Relaxed structures: Au(001) on LiTaO3(11−20) (lithium niobate structure)

The metal film is strained to fit the substrate, and the learned potential PET-MAD placed it. DFT then relaxed the substrate's upper half and the film's two nearest planes, with the rest of the film rigid.

The substrate's slab alone (16 Li, 48 O and 16 Ta atoms), relaxed in r2SCAN+rVV10:
80
Lattice="-6.9979 5.4349 0 -7.9607 -5.4349 0 0 0 29.5984" pbc="T T F"
Li -6.702 -1.518 5.5
Li -6.221 3.917 5.5
O -12.945 0.146 5.868
O -5.466 0.146 5.868
O -7.687 -3.07 6.185
O -7.205 2.365 6.185
O -8.052 -0.55 6.548
O -7.571 4.885 6.548
Ta -7.146 -4.715 7.097
O -10.702 -1.953 7.128
O -3.223 -1.953 7.128
Ta -6.665 0.72 7.097
Li -11.514 -0.266 7.16
Li -4.035 -0.266 7.16
Ta -8.926 -2.094 7.436
Ta -8.445 3.341 7.436
O -8.872 -3.904 8.319
O -13.277 -0.723 8.332
O -5.798 -0.723 8.332
O -8.391 1.531 8.319
Li -4.778 -2.41 8.436
Li -4.297 3.025 8.436
O -6.229 -3.633 8.541
O -5.748 1.802 8.541
O -8.604 -1.261 9.078
O -8.123 4.174 9.078
O -10.889 0.478 9.152
O -3.409 0.478 9.152
Ta -12.814 0.293 9.916
Ta -5.335 0.293 9.916
Ta -9.149 0.529 9.919
Ta -1.669 0.529 9.919
Li -7.641 -2.754 9.97
Li -7.16 2.681 9.97
O -7.619 -4.917 10.551
O -7.137 0.518 10.551
O -9.757 -3.256 10.812
O -9.275 2.179 10.812
O -12.428 -1.268 10.91
O -4.948 -1.268 10.91
O -9.596 -0.504 11.518
O -2.116 -0.504 11.518
O -12.161 1.414 11.465
O -4.682 1.414 11.465
O -7.365 -2.181 11.838
O -6.883 3.254 11.838
Li -11.377 -0.172 12.311
Li -3.897 -0.172 12.311
Li -14.872 -0.034 12.387
Li -7.392 -0.034 12.387
Ta -5.574 -2.504 12.514
Ta -9.316 -2.19 12.47
Ta -5.092 2.931 12.514
Ta -8.835 3.245 12.47
O -11.126 -2.235 13.118
O -3.647 -2.235 13.118
O -8.869 -3.984 13.286
O -13.177 -0.579 13.346
O -5.698 -0.579 13.346
O -8.387 1.451 13.286
O -8.701 -1.176 13.993
O -8.219 4.259 13.993
O -6.07 -3.308 14.15
O -5.589 2.127 14.15
O -10.853 0.661 14.923
Ta -8.887 0.734 14.927
O -3.374 0.661 14.923
Ta -1.408 0.734 14.926
Ta -12.805 0.122 15.025
Ta -5.326 0.122 15.025
Li -7.639 -2.248 15.246
Li -7.157 3.187 15.246
Li -11.201 -2.6 15.277
Li -10.719 2.835 15.277
O -7.627 -5.201 15.699
O -7.146 0.234 15.699
O -9.365 -3.129 15.828
O -8.883 2.306 15.828
O -12.393 -1.341 15.952
O -4.913 -1.341 15.952

The strained film alone (36 Au atoms), relaxed in r2SCAN+rVV10:
36
Lattice="-6.9979 5.4349 0 -7.9607 -5.4349 0 0 0 29.5984" pbc="T T F"
Au -8.261 -2.541 18.373
Au -4.053 -1.938 18.373
Au -10.594 -0.73 18.373
Au -6.385 -0.126 18.373
Au -2.177 0.478 18.373
Au -12.927 1.082 18.373
Au -8.718 1.686 18.373
Au -4.509 2.29 18.373
Au -6.842 4.101 18.373
Au -8.03 -4.653 20.251
Au -10.363 -2.841 20.251
Au -6.154 -2.237 20.251
Au -12.695 -1.029 20.251
Au -8.487 -0.425 20.251
Au -4.278 0.179 20.251
Au -10.819 1.386 20.251
Au -6.611 1.99 20.251
Au -8.943 3.802 20.251
Au -8.253 -2.534 22.152
Au -4.044 -1.93 22.152
Au -10.585 -0.722 22.152
Au -6.377 -0.118 22.152
Au -2.168 0.486 22.152
Au -12.918 1.09 22.152
Au -8.709 1.694 22.152
Au -4.501 2.298 22.152
Au -6.833 4.109 22.152
Au -8.024 -4.647 24.202
Au -10.357 -2.836 24.202
Au -6.148 -2.232 24.202
Au -12.69 -1.024 24.202
Au -8.481 -0.42 24.202
Au -4.272 0.184 24.202
Au -10.814 1.392 24.202
Au -6.605 1.996 24.202
Au -8.938 3.807 24.202
